Relaxed structures: Fm-3m ZrN(100) on P4/mmm CoPt(001)

5 cells of ZrN(100) on 8 of CoPt(001), with [031] along [110]; the film is strained by +4.3% and +4.3% in the plane and −1.4% along its normal. The learned potential PET-MAD placed the film on the substrate, for up to three pairs of terminations. DFT then relaxed up to 6 Å on each side of the interface, with the rest of the substrate held and the rest of the film rigid, and the same atoms of each slab alone.

The interface (32 Co, 30 N, 32 Pt and 30 Zr atoms), relaxed in r2SCAN+rVV10:
124
Lattice="5.3438 5.3438 0 -5.3438 5.3438 0 0 0 40.32" pbc="T T F"
Pt -1.336 1.336 6.951
Pt 1.336 1.336 6.951
Pt -4.008 4.008 6.951
Pt -1.336 4.008 6.951
Pt 1.336 4.008 6.951
Pt 4.008 4.008 6.951
Pt -1.336 6.68 6.951
Pt 1.336 6.68 6.951
Co 0 0 8.807
Co -2.672 2.672 8.807
Co 0 2.672 8.807
Co 2.672 2.672 8.807
Co -2.672 5.344 8.807
Co 0 5.344 8.807
Co 2.672 5.344 8.807
Co 0 8.016 8.807
Pt -1.336 1.336 10.663
Pt 1.336 1.336 10.663
Pt -4.008 4.008 10.663
Pt -1.336 4.008 10.663
Pt 1.336 4.008 10.663
Pt 4.008 4.008 10.663
Pt -1.336 6.68 10.663
Pt 1.336 6.68 10.663
Co 0 0 12.518
Co -2.672 2.672 12.518
Co 0 2.672 12.518
Co 2.672 2.672 12.518
Co -2.672 5.344 12.518
Co 0 5.344 12.518
Co 2.672 5.344 12.518
Co 0 8.016 12.518
Pt -1.336 1.336 14.374
Pt 1.336 1.336 14.374
Pt -4.008 4.008 14.374
Pt -1.336 4.008 14.374
Pt 1.336 4.008 14.374
Pt 4.008 4.008 14.374
Pt -1.336 6.68 14.374
Pt 1.336 6.68 14.374
Co -2.586 2.6 16.195
Co 0.032 2.693 16.225
Co 2.661 2.701 16.232
Co 0.011 5.314 16.231
Co 2.642 5.322 16.225
Co -2.587 5.435 16.205
Co 5.258 5.416 16.195
Co -0.085 7.924 16.205
Pt -4.008 4.008 17.706
Pt 1.345 1.456 18.038
Pt 1.329 6.559 18.036
Pt -1.335 1.336 18.087
Pt -1.216 3.999 18.051
Pt 3.888 4.016 18.053
Pt -1.335 6.679 18.138
Pt 1.337 4.008 19.038
Co -2.758 5.135 19.645
Co -5.17 5.298 19.641
Co 2.498 8.06 19.639
Co 0.088 8.224 19.643
Co -0.565 2.637 20.253
Co 3.236 5.388 20.252
Co 0.051 5.954 20.269
Co -2.714 7.408 20.268
Zr 1.339 4.012 22
Zr 0.362 0.786 22.085
Zr -1.876 4.994 22.085
Zr 2.317 7.24 22.086
Zr -0.79 8.376 22.084
N -0.743 2.928 22.184
N 3.42 5.097 22.183
N 0.246 6.094 22.193
N -2.912 7.274 22.192
N -4.004 4.013 22.32
N 0.278 0.81 24.333
N 1.339 4.013 24.318
N -1.862 5.074 24.331
N 2.401 7.216 24.333
N -0.803 8.296 24.331
Zr -0.788 2.925 24.361
Zr -4.005 4.013 24.412
Zr 3.467 5.101 24.361
Zr 0.254 6.141 24.361
Zr -2.918 7.229 24.361
Zr 0.27 0.807 26.64
N -0.798 2.944 26.64
N -4.005 4.013 26.64
Zr 1.339 4.013 26.64
Zr -1.867 5.082 26.64
N 3.477 5.082 26.64
N 0.27 6.151 26.64
N -2.936 7.219 26.64
Zr 2.408 7.219 26.64
Zr -0.798 8.288 26.64
N 0.27 0.807 28.897
Zr -0.798 2.944 28.897
Zr -4.005 4.013 28.897
N 1.339 4.013 28.897
N -1.867 5.082 28.897
Zr 3.477 5.082 28.897
Zr 0.27 6.151 28.897
Zr -2.936 7.219 28.897
N 2.408 7.219 28.897
N -0.798 8.288 28.897
Zr 0.269 0.806 31.144
Zr 1.338 4.013 31.144
Zr -1.869 5.081 31.144
Zr 2.406 7.219 31.144
Zr -0.8 8.287 31.144
N -0.797 2.942 31.182
N -4.003 4.011 31.182
N 3.478 5.08 31.182
N 0.272 6.149 31.182
N -2.935 7.217 31.182
Zr -0.799 2.943 33.297
Zr -4.005 4.012 33.297
Zr 3.476 5.081 33.297
Zr 0.27 6.149 33.297
Zr -2.936 7.218 33.297
N 0.273 0.805 33.457
N 1.342 4.012 33.457
N -1.864 5.08 33.457
N 2.411 7.218 33.457
N -0.796 8.287 33.457

The strained slab of Fm-3m ZrN(100) alone (30 N and 30 Zr atoms), relaxed in r2SCAN+rVV10:
60
Lattice="5.3438 5.3438 0 -5.3438 5.3438 0 0 0 25.6" pbc="T T F"
N -0.795 2.943 7.139
N -4.001 4.012 7.139
N 3.48 5.081 7.139
N 0.274 6.15 7.139
N -2.933 7.218 7.139
Zr 0.273 0.806 7.276
Zr 1.341 4.012 7.276
Zr -1.865 5.081 7.276
Zr 2.41 7.218 7.276
Zr -0.796 8.287 7.276
N 0.273 0.806 9.38
Zr -0.796 2.944 9.445
Zr -4.002 4.013 9.445
N 1.341 4.013 9.38
N -1.865 5.082 9.38
Zr 3.479 5.082 9.445
Zr 0.273 6.15 9.445
Zr -2.934 7.219 9.445
N 2.41 7.219 9.38
N -0.796 8.288 9.38
Zr 0.273 0.807 11.671
N -0.796 2.944 11.671
N -4.002 4.013 11.671
Zr 1.341 4.013 11.671
Zr -1.865 5.082 11.671
N 3.479 5.082 11.671
N 0.273 6.151 11.671
N -2.934 7.219 11.671
Zr 2.41 7.219 11.671
Zr -0.796 8.288 11.671
N 0.273 0.807 13.928
Zr -0.796 2.944 13.928
Zr -4.002 4.013 13.928
N 1.341 4.013 13.928
N -1.865 5.082 13.928
Zr 3.479 5.082 13.928
Zr 0.273 6.151 13.928
Zr -2.934 7.219 13.928
N 2.41 7.219 13.928
N -0.796 8.288 13.928
Zr 0.271 0.806 16.175
N -0.795 2.942 16.214
N -4.001 4.011 16.214
Zr 1.34 4.013 16.175
Zr -1.867 5.081 16.175
N 3.48 5.08 16.214
N 0.274 6.149 16.214
N -2.933 7.218 16.214
Zr 2.408 7.219 16.175
Zr -0.798 8.288 16.175
Zr -0.797 2.943 18.328
Zr -4.003 4.012 18.328
Zr 3.478 5.081 18.328
Zr 0.272 6.149 18.328
Zr -2.934 7.218 18.328
N 0.275 0.805 18.488
N 1.344 4.012 18.488
N -1.862 5.081 18.488
N 2.413 7.218 18.488
N -0.793 8.287 18.488

The interface (32 Co, 30 N, 32 Pt and 30 Zr atoms), relaxed in r2SCAN+rVV10:
124
Lattice="5.3438 5.3438 0 -5.3438 5.3438 0 0 0 40.32" pbc="T T F"
Co 0 0 6.716
Co -2.672 2.672 6.716
Co 0 2.672 6.716
Co 2.672 2.672 6.716
Co -2.672 5.344 6.716
Co 0 5.344 6.716
Co 2.672 5.344 6.716
Co 0 8.016 6.716
Pt -1.336 1.336 8.572
Pt 1.336 1.336 8.572
Pt -4.008 4.008 8.572
Pt -1.336 4.008 8.572
Pt 1.336 4.008 8.572
Pt 4.008 4.008 8.572
Pt -1.336 6.68 8.572
Pt 1.336 6.68 8.572
Co 0 0 10.428
Co -2.672 2.672 10.428
Co 0 2.672 10.428
Co 2.672 2.672 10.428
Co -2.672 5.344 10.428
Co 0 5.344 10.428
Co 2.672 5.344 10.428
Co 0 8.016 10.428
Pt -1.336 1.336 12.283
Pt 1.336 1.336 12.283
Pt -4.008 4.008 12.283
Pt -1.336 4.008 12.283
Pt 1.336 4.008 12.283
Pt 4.008 4.008 12.283
Pt -1.336 6.68 12.283
Pt 1.336 6.68 12.283
Co 0 0 14.139
Co -2.672 2.672 14.139
Co 0 2.672 14.139
Co 2.672 2.672 14.139
Co -2.672 5.344 14.139
Co 0 5.344 14.139
Co 2.672 5.344 14.139
Co 0 8.016 14.139
Pt -1.335 1.334 15.995
Pt 1.33 1.346 15.978
Pt -4.008 4.011 15.997
Pt -1.33 4.01 16.004
Pt 1.347 4.005 15.979
Pt -1.348 6.673 15.988
Pt 1.335 6.675 15.991
Pt -1.334 9.341 15.982
Co -0.003 0.04 17.835
Co -2.635 2.673 17.798
Co 0.044 5.284 17.843
Co -0.082 7.967 17.83
Co 0.121 2.727 17.916
Co 2.712 5.237 17.871
Co -2.74 5.45 17.872
Co 2.592 2.651 17.958
Pt 1.349 6.67 19.498
Pt 1.325 9.326 19.485
Pt -1.326 1.344 19.576
Pt -1.359 4.014 19.57
Pt -1.313 6.682 19.706
Pt -1.327 9.358 19.735
Pt -4.016 6.638 19.935
Pt 1.328 4.03 19.959
Zr -0.441 3.34 22.047
Zr -2.532 7.776 22.02
Zr -3.516 4.542 22.066
Zr 3.782 5.583 22.064
Zr 0.577 6.723 22.074
N 0.648 1.299 22.252
N 1.722 4.529 22.251
N -1.5 5.58 22.3
N 2.773 7.75 22.328
N -0.406 8.758 22.3
N -2.561 7.73 24.348
Zr 0.668 1.306 24.417
N -0.42 3.441 24.351
N -3.627 4.523 24.36
Zr 1.692 4.495 24.416
Zr -1.473 5.594 24.431
N 3.848 5.585 24.351
N 0.642 6.654 24.359
Zr 2.776 7.705 24.431
Zr -0.436 8.83 24.426
N 0.646 1.311 26.691
Zr -0.423 3.449 26.691
Zr -3.63 4.517 26.691
N 1.714 4.517 26.691
N -1.492 5.586 26.691
Zr 3.852 5.586 26.691
Zr 0.646 6.655 26.691
Zr -2.561 7.723 26.691
N 2.783 7.724 26.691
N -0.423 8.792 26.691
Zr 0.646 1.311 28.948
N -0.423 3.449 28.948
N -3.63 4.517 28.948
Zr 1.714 4.517 28.948
Zr -1.492 5.586 28.948
N 3.852 5.586 28.948
N 0.646 6.655 28.948
N -2.561 7.723 28.948
Zr 2.783 7.724 28.948
Zr -0.423 8.792 28.948
N 0.647 1.309 31.234
Zr -0.425 3.448 31.196
Zr -3.631 4.517 31.196
N 1.716 4.515 31.234
N -1.491 5.584 31.234
Zr 3.85 5.585 31.196
Zr 0.644 6.654 31.196
Zr -2.562 7.723 31.196
N 2.784 7.722 31.234
N -0.422 8.79 31.234
Zr 0.645 1.31 33.349
Zr 1.714 4.516 33.349
Zr -1.493 5.585 33.349
Zr 2.782 7.722 33.349
Zr -0.424 8.791 33.349
N -0.421 3.447 33.509
N -3.627 4.516 33.509
N 3.854 5.585 33.509
N 0.648 6.653 33.509
N -2.558 7.722 33.509
